Relaxed structures from a DFT study of atomic F adsorbed on GaAs(100)-(2×2), ending in As dimers with one H each

They can include metastable forms and reference structures, such as a clean host or a free molecule. Learned potentials proposed many of the starting structures, and made any amorphous part.

A slab (As40FGa32H8, net moment 1 μB), relaxed in r2SCAN+rVV10 with the first 36 atoms held:
81
Lattice="11.2952 0 0 0 11.2952 0 0 0 31" pbc="T T F"
H 3.93 3.989 5
H 10.189 4.482 5
H 9.578 9.637 5
H 4.541 10.13 5
As 6.582 0.918 6.049
As 1.889 1.906 6.049
As 0.935 6.565 6.049
As 7.537 7.554 6.049
As 3.645 3.647 6.444
As 10.473 4.824 6.444
As 9.293 9.295 6.444
As 4.826 10.472 6.444
Ga 2.819 0.202 7.573
Ga 5.653 2.621 7.573
Ga 0.199 2.83 7.589
Ga 2.625 5.642 7.589
Ga 8.466 5.85 7.573
Ga 0.005 8.269 7.573
Ga 5.846 8.477 7.589
Ga 8.273 11.289 7.589
As 9.883 1.412 8.899
As 7.059 4.236 8.864
As 4.236 7.059 8.899
As 1.412 9.883 8.864
As 4.236 1.412 9.125
As 9.883 7.059 9.125
As 1.412 4.236 9.158
As 7.059 9.883 9.158
Ga 0 0 10.434
Ga 5.648 0 10.434
Ga 2.824 2.824 10.434
Ga 8.471 2.824 10.434
Ga 0 5.648 10.434
Ga 5.648 5.648 10.434
Ga 2.824 8.471 10.434
Ga 8.471 8.471 10.434
As 1.453 1.36 11.841
As 7.022 1.449 11.845
As 4.286 4.201 11.832
As 9.829 4.28 11.827
As 7.101 7.008 11.846
As 1.385 7.106 11.845
As 9.928 9.843 11.832
As 4.184 9.925 11.837
Ga 11.271 2.821 13.109
Ga 2.874 5.673 13.145
Ga 5.628 8.464 13.129
Ga 8.473 11.272 13.144
Ga 5.649 2.842 13.385
Ga 8.471 5.618 13.405
Ga 0.01 8.499 13.385
Ga 2.815 11.274 13.41
As 1.407 4.248 14.422
As 9.871 1.417 14.462
As 4.244 7.093 14.524
As 7.026 9.876 14.484
As 9.903 7.067 14.837
As 4.235 1.423 14.859
As 7.051 4.215 14.877
As 1.4 9.883 14.898
Ga 2.577 2.866 16.045
Ga 11.256 0.248 16.078
Ga 8.484 2.586 16.09
Ga 0.237 5.633 16.057
Ga 5.655 5.882 16.105
Ga 8.239 8.466 16.072
Ga 5.766 11.191 16.137
Ga 2.925 8.351 16.17
As 10.477 3.652 17.219
As 3.623 4.85 17.219
As 9.26 10.487 17.219
As 4.842 9.287 17.391
As 7.524 0.906 17.62
As 0.916 1.926 17.616
As 1.901 6.578 17.619
F 8.358 5.783 17.65
As 7.034 7.106 17.73
H 4.209 9.946 18.6
H 10.162 3.996 18.652
H 3.931 4.484 18.652
H 9.597 10.148 18.652

A slab (As40FGa32H8, net moment 1 μB), relaxed in r2SCAN+rVV10 with the first 36 atoms held:
81
Lattice="11.2952 0 0 0 11.2952 0 0 0 31" pbc="T T F"
H 3.93 3.989 5
H 10.189 4.482 5
H 9.578 9.637 5
H 4.541 10.13 5
As 6.582 0.918 6.049
As 1.889 1.906 6.049
As 0.935 6.565 6.049
As 7.537 7.554 6.049
As 3.645 3.647 6.444
As 10.473 4.824 6.444
As 9.293 9.295 6.444
As 4.826 10.472 6.444
Ga 2.819 0.202 7.573
Ga 5.653 2.621 7.573
Ga 0.199 2.83 7.589
Ga 2.625 5.642 7.589
Ga 8.466 5.85 7.573
Ga 0.005 8.269 7.573
Ga 5.846 8.477 7.589
Ga 8.273 11.289 7.589
As 9.883 1.412 8.899
As 7.059 4.236 8.864
As 4.236 7.059 8.899
As 1.412 9.883 8.864
As 4.236 1.412 9.125
As 9.883 7.059 9.125
As 1.412 4.236 9.158
As 7.059 9.883 9.158
Ga 0 0 10.434
Ga 5.648 0 10.434
Ga 2.824 2.824 10.434
Ga 8.471 2.824 10.434
Ga 0 5.648 10.434
Ga 5.648 5.648 10.434
Ga 2.824 8.471 10.434
Ga 8.471 8.471 10.434
As 4.279 4.199 11.839
As 9.856 4.269 11.806
As 7.069 7.031 11.85
As 9.931 9.843 11.834
As 1.458 1.365 11.854
As 7.01 1.465 11.85
As 1.381 7.111 11.865
As 4.192 9.902 11.875
Ga 11.264 2.811 13.11
Ga 2.855 5.652 13.141
Ga 8.472 11.285 13.105
Ga 5.565 8.396 13.209
Ga 8.5 5.644 13.3
Ga 2.836 0.002 13.412
Ga 5.657 2.873 13.395
Ga 0.012 8.52 13.393
As 1.358 4.275 14.438
As 7.008 9.9 14.441
As 9.886 1.386 14.463
As 4.25 6.91 14.649
As 7.176 4.24 14.781
As 9.825 7.106 14.804
As 4.223 1.476 14.903
As 1.433 9.893 14.905
Ga 0.115 5.659 16.028
Ga 11.265 0.235 16.089
Ga 8.491 2.579 16.051
Ga 2.502 2.897 16.062
Ga 2.812 8.209 16.142
Ga 8.214 8.551 16.057
Ga 5.857 11.28 16.089
Ga 5.886 5.79 16.186
As 10.431 3.657 17.203
As 4.813 9.283 17.239
As 9.276 10.503 17.217
F 5.536 4.4 17.362
As 3.099 4.94 17.518
As 7.535 0.942 17.62
As 0.875 1.941 17.643
As 1.521 6.772 17.698
As 6.607 7.615 17.668
H 10.09 4.014 18.631
H 9.587 10.139 18.65
H 4.518 9.64 18.679
H 3.252 4.54 18.969

A slab (As40FGa32H8, net moment 1 μB), relaxed in r2SCAN+rVV10 with the first 36 atoms held:
81
Lattice="11.2952 0 0 0 11.2952 0 0 0 31" pbc="T T F"
H 3.93 3.989 5
H 10.189 4.482 5
H 9.578 9.637 5
H 4.541 10.13 5
As 6.582 0.918 6.049
As 1.889 1.906 6.049
As 0.935 6.565 6.049
As 7.537 7.554 6.049
As 3.645 3.647 6.444
As 10.473 4.824 6.444
As 9.293 9.295 6.444
As 4.826 10.472 6.444
Ga 2.819 0.202 7.573
Ga 5.653 2.621 7.573
Ga 0.199 2.83 7.589
Ga 2.625 5.642 7.589
Ga 8.466 5.85 7.573
Ga 0.005 8.269 7.573
Ga 5.846 8.477 7.589
Ga 8.273 11.289 7.589
As 9.883 1.412 8.899
As 7.059 4.236 8.864
As 4.236 7.059 8.899
As 1.412 9.883 8.864
As 4.236 1.412 9.125
As 9.883 7.059 9.125
As 1.412 4.236 9.158
As 7.059 9.883 9.158
Ga 0 0 10.434
Ga 5.648 0 10.434
Ga 2.824 2.824 10.434
Ga 8.471 2.824 10.434
Ga 0 5.648 10.434
Ga 5.648 5.648 10.434
Ga 2.824 8.471 10.434
Ga 8.471 8.471 10.434
As 1.456 1.359 11.849
As 4.291 4.189 11.838
As 9.83 4.279 11.839
As 9.936 9.841 11.839
As 4.183 9.928 11.839
As 7.019 1.461 11.856
As 7.1 7.009 11.851
As 1.37 7.111 11.852
Ga 8.493 0.002 13.121
Ga 11.269 2.814 13.112
Ga 2.843 5.646 13.111
Ga 5.626 8.47 13.111
Ga 5.659 2.854 13.408
Ga 8.467 5.626 13.403
Ga 11.292 8.492 13.403
Ga 2.82 11.269 13.403
As 1.409 4.227 14.427
As 7.068 9.87 14.443
As 9.887 1.409 14.476
As 4.236 7.057 14.47
As 4.234 1.414 14.876
As 7.075 4.23 14.922
As 9.887 7.048 14.879
As 1.403 9.886 14.913
Ga 11.263 0.254 16.113
Ga 8.611 2.656 16.134
Ga 2.583 2.87 16.068
Ga 0.197 5.551 16.08
Ga 5.631 5.897 16.089
Ga 2.843 8.224 16.083
Ga 8.238 8.486 16.084
Ga 5.906 11.272 16.055
As 3.632 4.843 17.226
As 4.833 9.293 17.217
As 9.279 10.474 17.236
As 10.446 3.695 17.439
As 7.567 0.926 17.613
As 0.884 1.968 17.632
As 1.882 6.546 17.62
As 6.564 7.571 17.654
H 9.901 5.739 18.589
F 9.621 6.636 18.553
H 3.951 4.488 18.66
H 4.501 9.642 18.65
H 9.597 10.13 18.672
